Relaxed crystal structures

Mg3CdTe4 (P-43m), no spin, relaxed in r2SCAN+rVV10:
{"group": "P-43m", "cell": {"a": 6.458}, "sites": [["Mg", "3c", 0, 0.5, 0.5], ["Cd", "1a", 0, 0, 0], ["Te", "4e", 0.2529, 0.2529, 0.2529]]}
